Relaxed structures from a DFT study of the aqueous cleavage of the Ge-Cl bond of Ge(OH)3-Cl by H3PO4; 3 further explicit waters

They can include metastable forms and fragments. Learned potentials proposed many of the starting structures.

The reactants' complex (1 Cl, 1 Ge, 12 H, 10 O and 1 P atoms, singlet), relaxed in B3LYP-D4 in a continuum of water:
25
pbc="F F F"
O 1.111 -0.878 2.45
Ge 0.514 0.768 2.22
O 1.236 1.397 0.714
O -1.243 0.938 2.224
Cl 1.237 1.922 3.89
O 2.176 -0.433 -0.899
P 1.154 -1.596 -1.176
O 0.208 -1.199 -2.34
O 2.021 -2.716 -1.877
O 0.457 -2.04 0.07
O -2.059 -1.059 0.579
O -1.678 0.353 -1.739
O -0.511 2.719 -0.848
H 0.932 -1.404 1.627
H 0.6 1.946 0.177
H -1.651 0.218 1.67
H 1.84 0.286 -0.27
H -0.569 -0.53 -2.106
H 2.693 -3.135 -1.311
H -1.213 -1.547 0.432
H -2.727 -1.723 0.808
H -1.307 1.217 -1.445
H -2.004 -0.084 -0.917
H -0.101 3.256 -1.546
H -1.117 3.322 -0.387

The products' complex (1 Cl, 1 Ge, 12 H, 10 O and 1 P atoms, singlet), relaxed in B3LYP-D4 in a continuum of water:
25
pbc="F F F"
O 1.032 -0.774 -2.607
Ge 0.893 -0.952 -0.852
O -0.073 -2.36 -0.446
O 2.443 -0.849 0.003
Cl -1.816 -1.869 2.113
O -1.506 2.144 -1.382
P -1.219 1.28 -0.129
O -1.22 2.074 1.131
O -2.305 0.136 -0.162
O 0.183 0.595 -0.317
O 2.174 0.187 2.572
O -0.888 1.02 -3.579
O -0.268 0.595 3.041
H 1.172 -1.611 -3.083
H -0.542 -2.274 0.423
H 2.963 -1.67 -0.033
H -1.289 1.697 -2.294
H -0.622 1.264 2.356
H 2.315 -0.164 1.66
H -2.252 -0.519 0.592
H 2.683 1.013 2.615
H -0.223 0.334 -3.337
H -1.635 0.531 -3.96
H -0.75 -0.264 2.84
H 0.75 0.436 2.836

An intermediate (1 Cl, 1 Ge, 12 H, 10 O and 1 P atoms, singlet), relaxed in B3LYP-D4 in a continuum of water:
25
pbc="F F F"
O -0.381 0.308 2.301
Ge 0.685 0.999 1.027
O 2.059 0.01 0.396
O 0.287 2.597 0.301
Cl 2.087 2.013 2.639
O 1.173 -0.759 -1.929
P -0.358 -0.467 -1.648
O -0.823 0.562 -2.734
O -1.193 -1.702 -1.804
O -0.459 0.159 -0.246
O 0.274 2.872 -2.411
O -0.845 -2.36 2.208
O -2.071 -2.999 0.124
H -0.083 0.574 3.186
H 2.921 0.294 0.741
H 0.726 3.316 0.783
H 1.739 -0.536 -1.134
H -0.374 1.479 -2.673
H -1.704 -2.435 -0.692
H 1.185 2.903 -2.741
H 0.351 2.846 -1.425
H -0.656 -1.386 2.243
H 0.021 -2.797 2.24
H -1.551 -2.716 1
H -3.011 -2.776 0.248

An intermediate (1 Cl, 1 Ge, 12 H, 10 O and 1 P atoms, singlet), relaxed in B3LYP-D4 in a continuum of water:
25
pbc="F F F"
O -0.675 -1.708 0.899
Ge -0.505 0.161 1.508
O 1.076 -0.343 2.16
O -2.098 -0.078 2.266
Cl -0.28 2.35 2.312
O 1.55 0.024 -1.266
P 0.095 0.55 -1.57
O -0.685 -0.323 -2.484
O 0.312 1.974 -2.173
O -0.624 0.777 -0.195
O 0.964 3.75 -0.412
O 1.603 -2.459 -0.307
O -2.313 -2.009 -1.084
H 0.169 -2.075 0.515
H 1.53 0.4 2.589
H -2.403 0.731 2.709
H 1.614 -0.922 -0.942
H -1.832 -1.396 -1.694
H 0.604 2.689 -1.506
H 1.925 3.832 -0.299
H 0.641 3.386 0.436
H 1.545 -3.179 -0.956
H 2.361 -2.675 0.261
H -3.186 -1.61 -0.95
H -1.388 -1.848 0.183

A reactant or product on its own (1 Ge, 5 H, 7 O and 1 P atoms, singlet), relaxed in B3LYP-D4 in a continuum of water:
14
pbc="F F F"
O 0.631 0.31 3.092
P 0.504 -0.196 1.717
O -0.164 -1.633 1.59
O 1.913 -0.269 1.004
O -0.437 0.661 0.799
Ge -0.696 0.634 -0.992
O -1.197 2.237 -1.492
O -2.046 -0.391 -1.445
O 0.912 0.098 -1.524
H 0.25 -2.331 2.127
H 1.851 -0.328 0.019
H -0.526 2.919 -1.323
H -1.912 -1.324 -1.204
H 0.918 -0.387 -2.367
